Relaxed crystal structures

Y2HfO5 (Cmcm), relaxed in r2SCAN+rVV10:
{"group": "Cmcm", "cell": {"a": 4.08, "b": 11.17, "c": 10.807}, "sites": [["Y", "8f", 0, 0.1394, 0.0664], ["Hf", "4c", 0, 0.8229, 0.25], ["O", "4c", 0, 0.2651, 0.25], ["O", "8f", 0, 0.0486, 0.6192], ["O", "8f", 0, 0.2909, 0.5873]]}

Ag2(NO3)Cl (Pnma), relaxed in r2SCAN+rVV10:
{"group": "Pnma", "cell": {"a": 6.402, "b": 5.043, "c": 12.483}, "sites": [["Ag", "4c", 0.137, 0.25, 0.2502], ["Ag", "4c", 0.2427, 0.25, 0.9648], ["N", "4c", 0.157, 0.25, 0.6473], ["Cl", "4c", 0.3891, 0.25, 0.4133], ["O", "4c", 0.31, 0.25, 0.7096], ["O", "8d", 0.0783, 0.0349, 0.6161]]}

K3LiP2O7 (C2221), relaxed in r2SCAN+rVV10:
{"group": "C222_1", "cell": {"a": 6.01, "b": 9.234, "c": 13.227}, "sites": [["K", "4a", 0.1339, 0, 0], ["K", "8c", 0.1209, 0.3445, 0.1237], ["Li", "4b", 0, 0.9907, 0.25], ["P", "8c", 0.1343, 0.307, 0.8453], ["O", "4b", 0, 0.6218, 0.25], ["O", "8c", 0.0204, 0.3225, 0.5649], ["O", "8c", 0.1557, 0.1006, 0.3533], ["O", "8c", 0.1871, 0.1504, 0.8186]]}

K3NaMo2O8 (C2/c), relaxed in r2SCAN+rVV10:
{"group": "C2/c", "cell": {"a": 10.224, "b": 5.974, "c": 15.061, "beta": 88.89}, "sites": [["K", "4e", 0, 0.0681, 0.25], ["K", "8f", 0.1736, 0.4701, 0.5827], ["Na", "4a", 0, 0, 0], ["Mo", "8f", 0.1621, 0.4745, 0.8599], ["O", "8f", 0.0689, 0.2276, 0.8752], ["O", "8f", 0.0801, 0.3074, 0.4183], ["O", "8f", 0.1806, 0.4415, 0.2483], ["O", "8f", 0.1851, 0.0568, 0.0878]]}

ErO(OH) (P21/m), relaxed in r2SCAN+rVV10:
{"group": "P2_1/m", "cell": {"a": 4.246, "b": 3.561, "c": 5.857, "beta": 109.16}, "sites": [["Er", "2e", 0.1669, 0.25, 0.3106], ["O", "2e", 0.7327, 0.25, 0.4469], ["O", "2e", 0.7488, 0.25, 0.938], ["H", "2e", 0.5146, 0.25, 0.9186]]}
